Relaxed surfaces of LiVMoO6 (P21/m)

Miller indices refer to the conventional cell with roughly a = 9.3 Å, b = 3.6 Å, c = 6.6 Å, beta = 111.6°. A slab's termination, or an adsorbate's site, needn't be the most stable one. Unless it was free, the lattice is the bulk crystal's, which may come from another functional.

A (001) slab (4 Li, 4 Mo, 24 O and 4 V atoms), relaxed in r2SCAN+rVV10 with the first 14 atoms held:
36
Lattice="3.6107 0 0 0 9.3198 0 0 0 27.0839" pbc="T T F"
V 0.903 2.107 11.399
Mo 2.708 7.028 11.434
O 0.903 3.809 11.533
O 2.708 8.608 12.081
O 2.708 6.008 12.805
O 0.903 1.512 12.902
Li 0.903 4.455 13.416
Li 2.708 0.541 13.668
O 2.708 3.485 14.182
O 0.903 8.308 14.279
O 0.903 5.708 15.003
O 2.708 1.187 15.551
Mo 0.903 7.288 15.65
V 2.708 2.89 15.685
Li 0.903 1.656 7.858
O 2.708 0.94 7.996
O 0.903 5.862 8.066
O 0.903 3.299 8.78
Mo 0.903 4.895 9.435
V 2.708 0.356 9.546
O 2.708 8.02 9.472
O 0.903 0.644 9.993
O 2.708 5.183 10.035
O 2.708 1.873 10.855
O 0.903 6.694 10.872
O 0.903 3.123 16.229
O 2.708 7.622 16.212
O 0.903 9.133 17.048
O 2.708 4.353 17.091
V 0.903 4.64 17.538
Mo 2.708 0.102 17.649
O 0.903 6.296 17.612
O 2.708 1.697 18.304
O 2.708 8.454 19.018
O 0.903 4.056 19.088
Li 2.708 3.341 19.226

A (10-1) slab (4 Li, 4 Mo, 24 O and 4 V atoms), relaxed in r2SCAN+rVV10 with the first 16 atoms held:
36
Lattice="3.6107 0 0 0 9.1683 0 0 0 25.7971" pbc="T T F"
O 2.708 8.288 10.507
V 0.903 8.075 11.043
O 0.903 3.83 11.101
Mo 0.903 2.156 11.44
Li 2.708 5.394 11.685
O 0.903 6.628 11.763
O 2.708 2.039 12.08
O 0.903 0.083 12.28
O 2.708 4.617 13.517
O 0.903 2.661 13.717
O 2.708 7.24 14.034
Li 0.903 8.475 14.112
Mo 2.708 2.544 14.357
O 2.708 0.87 14.696
V 2.708 5.793 14.754
O 0.903 5.581 15.29
O 2.708 6.871 7.337
O 0.903 5.014 7.427
O 2.708 0.35 7.754
Li 0.903 1.65 7.961
O 2.708 3.13 7.955
Mo 2.708 4.875 8.018
V 2.708 8.081 8.51
O 0.903 7.862 9.066
O 2.708 5.314 9.661
O 0.903 1.439 9.888
O 2.708 3.261 15.909
O 0.903 8.555 16.136
O 2.708 6.006 16.731
V 0.903 5.787 17.287
O 0.903 1.57 17.842
Li 2.708 3.05 17.836
Mo 0.903 8.993 17.779
O 0.903 4.35 18.043
O 2.708 8.854 18.37
O 0.903 6.998 18.46

A (10-2) slab (8 Li, 8 Mo, 48 O and 8 V atoms), relaxed in r2SCAN+rVV10 with the first 36 atoms held:
72
Lattice="3.6107 0 0 0 17.2646 0 0 0 29.9613" pbc="T T F"
O 0.903 10.652 11.915
V 2.708 16.87 12.163
O 0.903 13.574 12.325
O 0.903 8.018 12.379
O 0.903 2.483 12.525
O 0.903 16.865 12.739
O 0.903 5.17 12.771
Li 2.708 6.839 12.751
Mo 2.708 13.696 12.964
Mo 0.903 3.731 13.69
O 2.708 0.562 13.915
Li 0.903 10.588 13.904
O 2.708 12.257 13.884
O 2.708 14.944 14.129
O 2.708 3.853 14.329
O 2.708 9.409 14.276
V 0.903 0.557 14.492
O 2.708 6.775 14.74
O 0.903 2.101 15.221
V 2.708 8.319 15.47
O 0.903 5.023 15.632
O 0.903 16.732 15.686
O 0.903 11.196 15.832
O 0.903 8.314 16.046
O 0.903 13.884 16.077
Li 2.708 15.552 16.058
Mo 2.708 5.145 16.271
Mo 0.903 12.444 16.997
Li 0.903 2.037 17.211
O 2.708 3.705 17.191
O 2.708 9.275 17.222
O 2.708 6.393 17.436
O 2.708 0.857 17.583
O 2.708 12.566 17.636
V 0.903 9.27 17.799
O 2.708 15.488 18.047
O 2.708 9.28 7.58
Li 0.903 10.009 7.727
O 2.708 6.656 8.166
V 2.708 8.187 8.822
O 0.903 4.926 8.915
O 0.903 11.206 9.163
O 0.903 8.291 9.335
O 0.903 13.859 9.379
Mo 2.708 4.995 9.54
O 2.708 3.388 10.17
Mo 0.903 12.482 10.328
O 2.708 9.079 10.597
Li 0.903 1.765 10.733
O 2.708 0.688 10.934
O 2.708 6.052 10.874
O 2.708 12.494 10.985
V 0.903 9.136 11.201
O 2.708 15.333 11.501
O 0.903 10.807 18.46
V 2.708 17.005 18.761
O 0.903 8.187 19.027
O 0.903 13.646 18.976
O 0.903 2.823 19.087
Li 2.708 7.11 19.229
O 0.903 17.062 19.364
Mo 2.708 13.659 19.633
O 0.903 5.488 19.791
Mo 0.903 3.88 20.421
O 2.708 0.584 20.627
O 2.708 12.281 20.582
O 2.708 14.934 20.798
O 2.708 3.95 21.047
V 0.903 0.689 21.139
O 0.903 2.22 21.795
Li 2.708 16.131 22.234
O 0.903 16.86 22.381

A (100) slab (4 Li, 4 Mo, 24 O and 4 V atoms), relaxed in r2SCAN+rVV10 with the first 17 atoms held:
36
Lattice="3.6107 0 0 0 6.6157 0 0 0 31.3912" pbc="T T F"
Li 0.903 3.719 11.639
O 2.708 4.062 12.827
O 2.708 0.388 13.033
V 0.903 0.964 13.052
V 2.708 5.228 13.946
O 0.903 5.804 13.965
O 0.903 2.131 14.171
Li 2.708 2.474 15.359
O 2.708 4.461 15.471
O 2.708 0.531 15.92
O 0.903 2.453 17.027
Mo 2.708 5.952 17.138
O 0.903 5.31 17.245
O 2.708 3.979 18.383
Mo 0.903 3.337 18.489
O 2.708 0.22 18.6
O 0.903 2.142 19.708
O 2.708 3.675 7.211
O 0.903 5.782 8.472
O 0.903 2.076 8.573
Mo 2.708 2.787 8.629
O 2.708 0.835 9.691
Mo 0.903 0.147 9.839
O 2.708 3.889 9.922
O 0.903 5.658 11.143
O 0.903 1.727 11.52
O 0.903 4.814 20.18
Li 0.903 0.198 20.309
O 2.708 0.406 21.495
O 2.708 3.54 21.722
V 0.903 4.038 21.697
O 0.903 2.264 22.509
V 2.708 1.68 22.553
O 0.903 5.169 22.882
Li 2.708 5.846 23.266
O 2.708 0.988 24.016

A (100) slab (4 Li, 4 Mo, 24 O and 4 V atoms), relaxed in r2SCAN+rVV10 with the first 24 atoms held:
36
Lattice="3.6107 0 0 0 6.6157 0 0 0 33.4122" pbc="T T F"
O 2.708 4.062 11.72
O 2.708 0.388 11.925
V 0.903 0.964 11.944
V 2.708 5.228 12.838
O 0.903 5.804 12.858
O 0.903 2.131 13.063
Li 2.708 2.474 14.251
O 2.708 4.461 14.364
O 2.708 0.531 14.812
O 0.903 2.453 15.92
Mo 2.708 5.952 16.031
O 0.903 5.31 16.137
O 2.708 3.979 17.275
Mo 0.903 3.337 17.381
O 2.708 0.22 17.492
O 0.903 2.142 18.6
O 0.903 4.828 19.048
Li 0.903 0.199 19.161
O 2.708 0.542 20.349
O 2.708 3.485 20.555
V 0.903 4.06 20.574
V 2.708 1.709 21.468
O 0.903 2.285 21.487
O 0.903 5.227 21.693
O 0.903 6.111 7.196
Mo 0.903 0.201 8.719
O 2.708 0.86 8.698
O 0.903 5.492 9.827
O 0.903 1.735 10.44
Li 0.903 3.708 10.725
Li 2.708 5.58 22.687
O 2.708 0.939 22.972
O 2.708 3.797 23.585
O 0.903 1.813 24.715
Mo 2.708 2.472 24.693
O 2.708 3.177 26.216

A (001) slab (6 Li, 6 Mo, 36 O and 6 V atoms), relaxed in r2SCAN+rVV10 with the first 24 atoms held:
54
Lattice="3.6107 0 0 0 9.3198 0 0 0 33.2098" pbc="T T F"
O 2.708 6.008 12.805
O 0.903 1.512 12.902
Li 0.903 4.455 13.416
Li 2.708 0.541 13.668
O 2.708 3.485 14.182
O 0.903 8.308 14.279
O 0.903 5.708 15.003
O 2.708 1.187 15.551
Mo 0.903 7.288 15.65
V 2.708 2.89 15.685
O 0.903 3.089 16.226
O 2.708 7.629 16.203
O 2.708 4.406 16.984
O 0.903 9.186 17.006
V 0.903 4.605 17.525
Mo 2.708 0.207 17.56
O 0.903 6.308 17.659
O 2.708 1.786 18.207
O 2.708 8.507 18.931
O 0.903 4.01 19.028
Li 0.903 6.954 19.542
Li 2.708 3.04 19.794
O 2.708 5.983 20.308
O 0.903 1.486 20.405
Li 0.903 1.672 7.86
O 2.708 0.954 7.996
O 0.903 5.899 8.053
O 0.903 3.333 8.757
Mo 0.903 4.926 9.417
V 2.708 0.378 9.549
O 2.708 8.04 9.487
O 0.903 0.668 9.99
O 2.708 5.2 10.025
O 2.708 1.894 10.853
O 0.903 6.701 10.877
V 0.903 2.132 11.402
Mo 2.708 7.035 11.444
O 0.903 3.809 11.522
O 2.708 8.611 12.103
O 0.903 8.203 21.107
O 2.708 3.686 21.688
Mo 0.903 0.46 21.766
V 2.708 5.363 21.808
O 2.708 0.794 22.333
O 0.903 5.601 22.356
O 0.903 2.295 23.184
O 2.708 6.827 23.219
V 0.903 7.117 23.661
O 0.903 8.775 23.723
Mo 2.708 2.569 23.793
O 2.708 4.161 24.453
O 2.708 1.596 25.156
O 0.903 6.54 25.214
Li 2.708 5.823 25.349
